Relaxed structures from a DFT study of the gas-phase protolysis RhCl(PF3)2 + HCOOH → Rh(HCOO)(PF3)2 + HCl

They can include metastable forms and fragments. Learned potentials proposed many of the starting structures.

A free molecule (1 C, 6 F, 1 H, 2 O, 2 P and 1 Rh atoms, singlet), relaxed in ωB97X-D3(BJ):
13
pbc="F F F"
Rh 0.131 0.377 0.125
F -2.993 0.254 0.276
P -1.731 -0.63 0.086
F -2.172 -1.427 -1.179
F -2.035 -1.722 1.151
F 0.83 -1.646 -2.239
P 1.057 -1.322 -0.733
F 2.609 -1.344 -0.711
F 0.778 -2.744 -0.159
O -0.326 2.268 0.973
C 0.894 2.587 0.857
H 1.238 3.585 1.188
O 1.719 1.763 0.364

The reactants' complex (1 C, 1 Cl, 6 F, 2 H, 2 O, 2 P and 1 Rh atoms, singlet), relaxed in ωB97X-D3(BJ):
15
pbc="F F F"
Rh -0.154 0.129 0.153
Cl 0.384 2.105 1.33
F -2.863 1.618 0.753
P -2.058 0.325 1.041
F -2.142 0.321 2.589
F -3.179 -0.72 0.743
F -1.2 -2.89 -0.047
P -0.725 -1.653 -0.869
F 0.336 -2.353 -1.765
F -1.905 -1.609 -1.887
O 1.805 -0.019 -0.725
C 2.826 0.661 -0.657
H 3.725 0.361 -1.225
O 2.998 1.744 0.033
H 2.152 1.977 0.533
